Relaxed structures from a DFT study of a Si vacancy near the interface of pseudomorphic Si0.5Ge0.5 on Si(001)

They can include metastable forms and reference structures, such as a clean host or a free molecule. Learned potentials proposed many of the starting structures, and made any amorphous part.

A periodic cell (Ge60Si179, charge -3, net moment 1 μB), relaxed in r2SCAN:
239
Lattice="12.174 0 0 0 12.174 0 0 0 33.1968" pbc="T T T"
Ge 7.908 0.597 0.698
Si 11.588 1.819 0.682
Si 3.043 3.024 0.738
Si 6.672 4.266 0.678
Ge 10.342 5.472 0.675
Ge 1.831 6.672 0.725
Si 5.464 7.967 0.697
Ge 9.116 9.164 0.709
Ge 0.627 10.313 0.707
Si 4.267 11.575 0.733
Ge 0.023 0.024 2.121
Si 3.65 1.21 2.121
Ge 7.247 2.454 2.117
Ge 10.994 3.629 2.109
Si 2.412 4.818 2.121
Ge 6.072 6.11 2.062
Ge 9.783 7.319 2.139
Si 1.226 8.5 2.135
Si 4.891 9.766 2.105
Si 8.479 10.963 2.135
Si 1.861 0.619 3.524
Si 5.441 1.795 3.527
Ge 9.123 3.046 3.531
Si 0.623 4.262 3.529
Ge 4.226 5.479 3.51
Ge 7.895 6.733 3.537
Si 11.633 7.884 3.528
Ge 3.055 9.154 3.519
Si 6.68 10.367 3.519
Ge 10.316 11.56 3.517
Si 6.078 0.002 4.91
Si 0.019 6.068 4.896
Si 3.644 7.309 4.911
Si 7.281 8.568 4.906
Ge 10.989 9.705 4.916
Si 2.464 11.009 4.914
Ge 9.721 1.216 5.001
Ge 1.219 2.432 4.952
Ge 4.859 3.622 4.954
Ge 8.492 4.877 4.976
Si 7.846 0.621 6.34
Ge 1.839 6.665 6.321
Ge 5.47 7.91 6.302
Ge 9.116 9.098 6.333
Ge 0.642 10.425 6.343
Si 4.264 11.602 6.287
Si 11.571 1.824 6.385
Si 3.032 3.061 6.375
Si 6.681 4.225 6.367
Ge 10.389 5.485 6.359
Si 7.259 2.42 7.73
Si 10.985 3.633 7.737
Ge 1.199 8.529 7.747
Ge 4.848 9.784 7.713
Ge 8.547 10.995 7.737
Si 0.005 0.046 7.792
Ge 3.654 1.22 7.755
Si 2.458 4.856 7.758
Ge 6.078 6.057 7.766
Si 9.713 7.287 7.769
Ge 9.125 3.024 9.093
Si 7.918 6.7 9.137
Si 1.816 0.625 9.171
Si 5.48 1.871 9.159
Ge 0.623 4.248 9.168
Si 4.239 5.45 9.164
Ge 11.52 7.914 9.19
Ge 3.029 9.157 9.191
Ge 6.696 10.376 9.164
Si 10.381 11.558 9.152
Si 4.832 3.648 10.549
Ge 8.513 4.878 10.534
Si 2.395 11.002 10.55
Ge 6.101 0.069 10.591
Ge 9.734 1.188 10.565
Si 1.261 2.422 10.578
Si 0.03 6.09 10.571
Ge 3.657 7.271 10.597
Ge 7.31 8.504 10.579
Si 10.915 9.764 10.566
Si 7.93 0.627 12.023
Ge 11.605 1.812 11.981
Si 3.044 3.057 11.967
Ge 6.664 4.229 11.971
Ge 10.374 5.502 11.96
Si 1.814 6.649 11.981
Si 5.488 7.896 11.985
Si 9.125 9.194 11.969
Ge 0.582 10.371 11.96
Ge 4.206 11.607 11.965
Si 3.638 1.265 13.362
Si 7.328 2.429 13.393
Ge 10.962 3.659 13.418
Si 2.432 4.858 13.374
Ge 6.057 6.091 13.425
Ge 9.687 7.351 13.376
Ge 1.216 8.49 13.37
Ge 4.891 9.74 13.362
Si 8.554 10.986 13.372
Si 12.147 12.162 13.41
Ge 1.82 0.627 14.762
Ge 5.465 1.835 14.782
Si 9.107 3.075 14.783
Si 0.641 4.274 14.778
Si 4.217 5.444 14.801
Si 7.91 6.665 14.806
Ge 11.532 7.95 14.83
Ge 3.069 9.085 14.819
Ge 6.733 10.407 14.802
Si 10.336 11.584 14.782
Si 6.13 0.054 16.235
Ge 9.66 1.232 16.2
Ge 1.222 2.472 16.228
Si 4.913 3.687 16.192
Si 8.464 4.849 16.18
Ge 12.163 6.057 16.218
Si 3.664 7.241 16.207
Ge 7.315 8.502 16.202
Si 10.93 9.804 16.202
Ge 2.457 10.969 16.225
Si 11.519 1.854 17.582
Si 3.12 3.042 17.575
Si 6.785 3.978 17.59
Si 10.279 5.442 17.567
Si 1.846 6.683 17.588
Si 5.482 7.824 17.587
Si 9.126 9.212 17.594
Si 0.581 10.37 17.577
Si 4.322 11.586 17.587
Si 7.777 0.924 17.68
Si 0.011 0.036 18.933
Si 2.429 4.84 18.938
Si 6.13 5.923 18.864
Si 9.719 7.319 18.904
Si 1.213 8.526 18.917
Si 4.896 9.711 18.91
Si 8.473 11.112 18.881
Si 3.823 1.263 18.972
Si 10.785 3.607 18.977
Si 1.899 0.637 20.246
Si 5.801 1.909 20.201
Si 8.821 2.924 20.205
Si 0.541 4.23 20.248
Si 4.29 5.433 20.274
Si 7.899 6.653 20.26
Si 11.556 7.902 20.269
Si 3.054 9.131 20.267
Si 6.714 10.365 20.274
Si 10.328 11.601 20.273
Si 6.093 0.037 21.613
Si 9.709 1.257 21.625
Si 1.218 2.432 21.622
Si 4.912 3.594 21.613
Si 8.519 4.81 21.604
Si 12.167 6.068 21.623
Si 3.668 7.284 21.609
Si 7.308 8.508 21.605
Si 10.946 9.749 21.609
Si 2.448 10.968 21.62
Si 7.919 0.586 22.999
Si 11.559 1.818 22.977
Si 3.059 3.043 22.969
Si 6.696 4.267 22.995
Si 10.333 5.459 22.973
Si 1.833 6.684 22.971
Si 5.484 7.911 22.979
Si 9.13 9.117 22.979
Si 0.608 10.351 22.969
Si 4.279 11.571 22.977
Si 3.651 1.216 24.339
Si 7.308 2.428 24.344
Si 10.962 3.646 24.343
Si 2.441 4.861 24.339
Si 9.743 7.291 24.339
Si 1.219 8.518 24.329
Si 4.87 9.738 24.339
Si -0.001 12.171 24.343
Si 6.089 6.088 24.352
Si 8.524 10.939 24.354
Si 1.828 0.605 25.703
Si 5.479 1.823 25.703
Si 9.135 3.034 25.706
Si 0.612 4.263 25.704
Si 4.261 5.476 25.707
Si 7.918 6.692 25.71
Si 11.569 7.91 25.701
Si 3.044 9.126 25.698
Si 6.695 10.336 25.71
Si 10.352 11.554 25.71
Si 9.743 1.21 27.071
Si 1.22 2.435 27.064
Si 4.872 3.647 27.068
Si 8.525 4.861 27.07
Si 0.001 6.087 27.069
Si 3.646 7.3 27.065
Si 7.305 8.514 27.075
Si 10.962 9.733 27.073
Si 2.438 10.953 27.062
Si 6.086 12.168 27.065
Si 7.91 0.604 28.429
Si 11.571 1.824 28.429
Si 3.046 3.043 28.43
Si 6.698 4.252 28.433
Si 10.349 5.476 28.432
Si 1.826 6.697 28.434
Si 5.474 7.902 28.427
Si 9.131 9.129 28.435
Si 0.616 10.35 28.428
Si 4.261 11.56 28.427
Si 0.014 0.002 29.795
Si 3.651 1.214 29.791
Si 7.3 2.424 29.799
Si 10.961 3.648 29.795
Si 2.439 4.871 29.796
Si 6.08 6.077 29.793
Si 9.731 7.299 29.796
Si 1.221 8.528 29.795
Si 4.87 9.73 29.784
Si 8.521 10.958 29.796
Si 11.562 7.917 31.146
Si 10.357 11.573 31.147
Si 1.838 0.605 31.169
Si 5.467 1.825 31.164
Si 9.132 3.035 31.154
Si 0.619 4.253 31.156
Si 4.26 5.477 31.171
Si 7.899 6.694 31.158
Si 3.051 9.132 31.158
Si 6.686 10.347 31.15
Si 9.768 1.22 32.519
Si 1.236 2.434 32.533
Si 4.846 3.643 32.539
Si 8.485 4.853 32.505
Si 0.006 6.09 32.489
Si 3.669 7.316 32.525
Si 7.278 8.522 32.515
Si 10.956 9.746 32.498
Si 2.473 10.958 32.53
Si 6.056 12.162 32.515

A periodic cell (Ge60Si179, charge -2), relaxed in r2SCAN:
239
Lattice="12.174 0 0 0 12.174 0 0 0 33.1968" pbc="T T T"
Ge 7.917 0.601 0.694
Si 11.598 1.825 0.678
Si 3.051 3.027 0.736
Si 6.682 4.27 0.674
Ge 10.352 5.478 0.669
Ge 1.84 6.675 0.72
Si 5.473 7.967 0.691
Ge 9.124 9.167 0.704
Ge 0.634 10.315 0.703
Si 4.274 11.576 0.73
Ge 0.023 0.024 2.117
Si 3.651 1.209 2.12
Ge 7.249 2.454 2.115
Ge 10.995 3.632 2.106
Si 2.413 4.819 2.12
Ge 6.074 6.11 2.061
Ge 9.784 7.32 2.136
Si 1.226 8.499 2.131
Si 4.892 9.763 2.103
Si 8.479 10.964 2.132
Si 1.858 0.614 3.525
Si 5.44 1.793 3.528
Ge 9.123 3.044 3.531
Si 0.622 4.259 3.531
Ge 4.226 5.477 3.511
Ge 7.895 6.732 3.538
Si 11.631 7.881 3.528
Ge 3.053 9.149 3.52
Si 6.678 10.365 3.52
Ge 10.314 11.558 3.517
Si 0.013 6.064 4.902
Si 3.636 7.304 4.916
Si 7.272 8.563 4.911
Ge 10.98 9.7 4.92
Si 2.453 11.002 4.92
Si 6.066 12.171 4.915
Ge 9.711 1.21 5.002
Ge 1.209 2.424 4.957
Ge 4.848 3.617 4.958
Ge 8.485 4.872 4.977
Si 7.834 0.615 6.343
Ge 1.83 6.658 6.33
Ge 5.457 7.906 6.31
Ge 9.105 9.09 6.339
Si 4.249 11.595 6.297
Si 11.558 1.81 6.392
Si 3.019 3.051 6.382
Si 6.671 4.218 6.369
Ge 10.38 5.476 6.363
Ge 0.63 10.414 6.354
Si 7.241 2.411 7.736
Si 10.968 3.619 7.743
Ge 4.826 9.776 7.727
Ge 8.526 10.985 7.744
Si 12.155 0.029 7.808
Ge 3.63 1.21 7.769
Si 2.438 4.843 7.768
Ge 6.061 6.048 7.77
Si 9.697 7.275 7.775
Ge 1.181 8.517 7.761
Ge 9.105 3.011 9.1
Si 7.899 6.687 9.144
Si 1.788 0.615 9.19
Si 5.459 1.86 9.168
Ge 0.6 4.23 9.182
Si 4.222 5.436 9.169
Ge 11.5 7.894 9.204
Ge 3.005 9.152 9.211
Ge 6.676 10.366 9.175
Si 10.352 11.538 9.172
Ge 8.482 4.862 10.543
Ge 6.073 0.057 10.604
Ge 9.705 1.176 10.578
Si 1.226 2.408 10.608
Si 4.805 3.633 10.561
Si 12.167 6.063 10.59
Ge 3.632 7.252 10.601
Ge 7.288 8.49 10.587
Si 10.88 9.736 10.588
Si 2.358 10.995 10.577
Si 7.902 0.613 12.037
Ge 11.558 1.803 12.014
Si 3.019 3.04 11.986
Ge 6.637 4.207 11.985
Ge 10.33 5.474 11.986
Si 1.784 6.627 11.981
Si 5.464 7.875 11.987
Si 9.093 9.153 12.002
Ge 0.532 10.366 11.987
Ge 4.177 11.6 11.984
Si 3.612 1.256 13.394
Si 7.29 2.408 13.418
Si 2.391 4.843 13.384
Ge 6.027 6.07 13.434
Ge 9.633 7.299 13.429
Ge 1.178 8.466 13.361
Ge 4.855 9.714 13.358
Si 8.531 10.968 13.379
Ge 10.893 3.639 13.469
Si 12.086 12.156 13.451
Ge 1.777 0.617 14.776
Ge 5.444 1.822 14.826
Si 0.592 4.265 14.785
Si 4.178 5.445 14.802
Ge 11.504 7.926 14.832
Ge 3.025 9.068 14.806
Ge 6.708 10.367 14.778
Si 10.267 11.584 14.843
Si 9.03 3.041 14.861
Si 7.849 6.589 14.877
Ge 1.149 2.462 16.229
Si 4.825 3.689 16.204
Ge 12.122 6.041 16.233
Si 3.623 7.242 16.209
Ge 7.288 8.482 16.201
Si 10.913 9.779 16.203
Ge 2.415 10.944 16.213
Si 6.078 12.149 16.222
Ge 9.551 1.213 16.317
Si 8.366 4.764 16.315
Si 11.475 1.826 17.612
Si 3.042 3.031 17.569
Si 10.245 5.402 17.598
Si 1.813 6.677 17.596
Si 5.432 7.898 17.576
Si 9.137 9.123 17.578
Si 0.559 10.357 17.578
Si 4.262 11.588 17.567
Si 7.658 0.678 17.809
Si 6.549 4.064 17.768
Si 0.062 0.037 18.938
Si 3.954 1.324 18.909
Si 2.406 4.843 18.945
Si 6.046 6.067 18.906
Si 9.723 7.281 18.924
Si 1.21 8.529 18.922
Si 4.888 9.757 18.916
Si 8.524 10.955 18.91
Si 10.76 3.583 19.002
Si 6.376 2.113 19.615
Si 1.998 0.68 20.204
Si 8.82 2.933 20.304
Si 0.529 4.229 20.266
Si 4.253 5.474 20.304
Si 7.891 6.668 20.277
Si 11.563 7.902 20.277
Si 3.055 9.156 20.267
Si 6.73 10.347 20.295
Si 10.373 11.594 20.272
Si 6.228 0.195 21.404
Si 5.088 3.572 21.416
Si 9.767 1.243 21.646
Si 1.29 2.442 21.602
Si 8.54 4.851 21.643
Si 0.017 6.082 21.633
Si 3.664 7.325 21.624
Si 7.324 8.509 21.631
Si 10.982 9.756 21.618
Si 2.499 11.017 21.598
Si 3.203 3.054 22.847
Si 4.397 11.671 22.845
Si 7.946 0.594 22.973
Si 11.629 1.833 22.964
Si 6.7 4.291 22.979
Si 10.367 5.484 22.986
Si 1.852 6.704 22.98
Si 5.498 7.926 22.988
Si 9.158 9.135 22.984
Si 0.66 10.377 22.956
Si 0.037 0.011 24.335
Si 3.713 1.244 24.275
Si 7.338 2.445 24.315
Si 11.002 3.654 24.331
Si 2.518 4.848 24.273
Si 9.771 7.313 24.346
Si 1.25 8.546 24.326
Si 4.921 9.816 24.268
Si 8.55 10.961 24.348
Si 6.108 6.102 24.353
Si 1.884 0.63 25.66
Si 5.514 1.84 25.679
Si 9.163 3.046 25.685
Si 0.675 4.267 25.659
Si 4.285 5.489 25.697
Si 7.941 6.708 25.705
Si 11.6 7.934 25.698
Si 3.095 9.175 25.652
Si 6.72 10.356 25.695
Si 10.382 11.572 25.698
Si 1.259 2.446 27.038
Si 0.047 6.092 27.037
Si 3.677 7.334 27.031
Si 2.471 10.979 27.037
Si 6.11 0.014 27.05
Si 9.767 1.226 27.059
Si 4.899 3.658 27.053
Si 8.553 4.871 27.055
Si 7.325 8.532 27.063
Si 10.984 9.753 27.068
Si 7.933 0.616 28.418
Si 11.603 1.838 28.408
Si 3.073 3.055 28.417
Si 6.723 4.262 28.421
Si 10.386 5.484 28.407
Si 1.858 6.722 28.41
Si 5.495 7.915 28.414
Si 9.149 9.144 28.426
Si 0.646 10.368 28.41
Si 4.286 11.577 28.415
Si 0.035 0.015 29.78
Si 3.67 1.225 29.783
Si 7.319 2.434 29.791
Si 10.986 3.658 29.779
Si 2.463 4.888 29.775
Si 6.098 6.087 29.78
Si 9.755 7.306 29.776
Si 1.24 8.543 29.779
Si 4.886 9.742 29.772
Si 8.537 10.97 29.79
Si 9.152 3.044 31.142
Si 0.641 4.266 31.141
Si 7.919 6.7 31.143
Si 11.579 7.928 31.132
Si 3.066 9.14 31.148
Si 6.7 10.354 31.143
Si 10.375 11.582 31.137
Si 1.854 0.614 31.161
Si 5.483 1.833 31.158
Si 4.278 5.485 31.16
Si 9.779 1.227 32.512
Si 1.248 2.443 32.526
Si 4.856 3.651 32.534
Si 8.498 4.858 32.497
Si 0.018 6.098 32.479
Si 3.679 7.322 32.517
Si 7.29 8.525 32.505
Si 10.966 9.752 32.491
Si 2.482 10.962 32.525
Si 6.066 12.168 32.511

A periodic cell (Ge60Si179, charge -2), relaxed in r2SCAN:
239
Lattice="12.174 0 0 0 12.174 0 0 0 33.1968" pbc="T T T"
Ge 7.899 0.594 0.694
Si 11.581 1.817 0.682
Si 3.034 3.019 0.734
Si 6.664 4.264 0.676
Ge 10.337 5.47 0.674
Ge 1.825 6.67 0.72
Si 5.456 7.963 0.692
Ge 9.106 9.162 0.706
Ge 0.619 10.31 0.705
Si 4.258 11.569 0.728
Ge 0.025 0.023 2.121
Si 3.652 1.208 2.119
Ge 7.25 2.455 2.116
Ge 10.997 3.631 2.109
Si 2.414 4.818 2.119
Ge 6.074 6.111 2.061
Ge 9.785 7.32 2.137
Si 1.227 8.499 2.132
Si 4.891 9.764 2.103
Si 8.479 10.964 2.134
Si 1.865 0.62 3.527
Si 5.446 1.796 3.527
Ge 9.129 3.047 3.533
Si 0.629 4.264 3.533
Ge 4.231 5.48 3.511
Ge 7.901 6.733 3.538
Si 11.637 7.885 3.53
Ge 3.058 9.153 3.52
Si 6.684 10.366 3.521
Ge 10.319 11.561 3.52
Si 6.09 0.006 4.913
Si 0.034 6.074 4.905
Si 3.657 7.313 4.916
Si 7.296 8.569 4.911
Ge 11.002 9.709 4.923
Si 2.475 11.011 4.919
Ge 9.736 1.22 5.006
Ge 1.236 2.439 4.959
Ge 4.873 3.627 4.956
Ge 8.508 4.881 4.98
Si 7.862 0.626 6.344
Ge 1.857 6.673 6.333
Ge 5.486 7.913 6.307
Ge 9.134 9.098 6.342
Si 4.277 11.607 6.294
Si 11.591 1.828 6.393
Si 3.052 3.07 6.385
Si 6.698 4.229 6.371
Ge 10.408 5.487 6.368
Ge 0.657 10.429 6.353
Si 7.285 2.427 7.737
Ge 4.873 9.791 7.719
Ge 8.568 11.001 7.742
Si 0.032 0.054 7.805
Ge 3.679 1.23 7.763
Si 11.015 3.639 7.752
Si 2.488 4.868 7.774
Ge 6.104 6.064 7.774
Si 9.742 7.291 7.782
Ge 1.224 8.539 7.763
Ge 9.152 3.03 9.104
Si 7.944 6.705 9.149
Si 1.847 0.638 9.188
Si 5.508 1.879 9.167
Ge 0.658 4.253 9.188
Si 4.273 5.466 9.184
Ge 11.553 7.914 9.211
Ge 3.06 9.172 9.205
Ge 6.721 10.383 9.173
Si 10.403 11.567 9.159
Ge 8.548 4.886 10.548
Ge 6.139 0.081 10.601
Ge 9.769 1.199 10.578
Si 1.304 2.433 10.609
Si 4.869 3.658 10.563
Si 0.077 6.091 10.601
Ge 3.699 7.295 10.619
Ge 7.34 8.514 10.588
Si 10.945 9.776 10.574
Si 2.443 11.022 10.567
Si 7.966 0.641 12.037
Ge 11.637 1.824 12
Si 3.099 3.063 12.001
Ge 6.7 4.237 11.986
Ge 10.41 5.504 11.978
Si 1.872 6.65 12.012
Si 5.527 7.927 12.017
Si 9.153 9.205 11.977
Ge 0.621 10.385 11.954
Ge 4.257 11.629 11.994
Si 3.714 1.285 13.412
Si 7.374 2.444 13.417
Ge 10.995 3.667 13.45
Si 2.505 4.86 13.42
Ge 6.088 6.101 13.434
Ge 9.726 7.366 13.38
Ge 1.259 8.511 13.364
Ge 4.953 9.783 13.413
Si 8.591 11 13.383
Si 0.028 12.168 13.412
Ge 1.875 0.634 14.769
Si 9.136 3.082 14.825
Si 0.691 4.282 14.791
Si 7.937 6.687 14.797
Ge 11.58 7.962 14.819
Ge 3.104 9.108 14.823
Si 10.393 11.572 14.77
Ge 5.548 1.868 14.86
Si 4.299 5.439 14.873
Ge 6.798 10.474 14.872
Ge 9.764 1.212 16.188
Ge 1.294 2.48 16.229
Si 8.515 4.9 16.188
Ge 0.034 6.077 16.208
Si 3.684 7.265 16.212
Ge 7.342 8.514 16.202
Si 10.978 9.8 16.203
Ge 2.509 10.988 16.241
Si 5.032 3.699 16.32
Si 6.237 0.132 16.364
Si 11.595 1.863 17.573
Si 3.163 3.071 17.605
Si 10.341 5.435 17.552
Si 1.867 6.697 17.59
Si 5.473 7.914 17.576
Si 9.181 9.138 17.58
Si 0.62 10.378 17.584
Si 4.367 11.633 17.62
Si 8.047 0.82 17.821
Si 6.904 4.185 17.759
Si 0.037 0.036 18.937
Si 10.653 3.542 18.915
Si 2.378 4.841 18.946
Si 6.077 6.077 18.899
Si 9.729 7.273 18.909
Si 1.216 8.526 18.923
Si 4.894 9.753 18.933
Si 8.561 10.969 18.915
Si 3.849 1.297 18.999
Si 8.243 2.726 19.632
Si 0.437 4.191 20.206
Si 1.909 0.645 20.266
Si 5.788 1.936 20.308
Si 4.238 5.451 20.279
Si 7.879 6.681 20.281
Si 11.552 7.883 20.268
Si 3.045 9.139 20.276
Si 6.722 10.364 20.288
Si 10.363 11.568 20.3
Si 9.525 1.291 21.421
Si 8.379 4.667 21.404
Si 6.07 0.014 21.645
Si 1.142 2.426 21.604
Si 12.111 6.025 21.601
Si 3.625 7.287 21.622
Si 7.289 8.517 21.629
Si 10.946 9.716 21.623
Si 2.422 10.962 21.631
Si 4.839 3.624 21.65
Si 10.212 5.369 22.846
Si 11.406 1.813 22.853
Si 7.91 0.571 22.981
Si 2.977 3.035 22.965
Si 6.663 4.269 22.976
Si 1.775 6.664 22.959
Si 5.453 7.902 22.984
Si 9.113 9.109 22.987
Si 0.584 10.337 22.978
Si 4.243 11.556 22.986
Si 12.09 0.016 24.276
Si 3.606 1.213 24.329
Si 7.274 2.417 24.317
Si 10.896 3.623 24.279
Si 2.395 4.856 24.337
Si 6.059 6.076 24.349
Si 9.69 7.222 24.272
Si 1.183 8.497 24.327
Si 4.84 9.725 24.344
Si 8.5 10.933 24.353
Si 1.759 0.606 25.658
Si 5.447 1.817 25.683
Si 9.096 3.023 25.684
Si 0.549 4.244 25.665
Si 4.226 5.464 25.697
Si 7.889 6.679 25.698
Si 11.513 7.867 25.659
Si 3.009 9.108 25.694
Si 6.668 10.327 25.704
Si 10.322 11.547 25.7
Si 1.177 2.429 27.039
Si 12.137 6.067 27.047
Si 10.927 9.706 27.04
Si 2.388 10.953 27.029
Si 9.712 1.205 27.058
Si 4.844 3.637 27.056
Si 8.497 4.848 27.057
Si 3.619 7.287 27.061
Si 7.282 8.503 27.064
Si 6.054 12.164 27.05
Si 7.881 0.598 28.418
Si 11.541 1.816 28.419
Si 3.011 3.033 28.409
Si 6.671 4.244 28.423
Si 10.32 5.463 28.424
Si 1.792 6.682 28.418
Si 5.451 7.891 28.418
Si 9.105 9.12 28.424
Si 0.581 10.328 28.405
Si 4.221 11.556 28.401
Si 3.625 1.208 29.775
Si 7.279 2.419 29.792
Si 10.941 3.641 29.789
Si 2.417 4.861 29.781
Si 6.062 6.07 29.787
Si 9.713 7.293 29.787
Si 1.198 8.517 29.78
Si 4.844 9.728 29.764
Si 8.5 10.953 29.786
Si 12.163 12.161 29.776
Si 9.114 3.03 31.149
Si 0.603 4.245 31.149
Si 11.544 7.911 31.139
Si 3.032 9.124 31.144
Si 6.664 10.342 31.137
Si 10.338 11.566 31.139
Si 1.816 0.594 31.155
Si 5.444 1.819 31.153
Si 4.241 5.469 31.16
Si 7.883 6.688 31.151
Si 9.757 1.217 32.516
Si 1.225 2.426 32.527
Si 4.835 3.641 32.533
Si 8.477 4.851 32.503
Si 12.171 6.086 32.484
Si 3.659 7.312 32.516
Si 7.266 8.521 32.506
Si 10.945 9.742 32.495
Si 2.462 10.951 32.522
Si 6.044 12.16 32.508
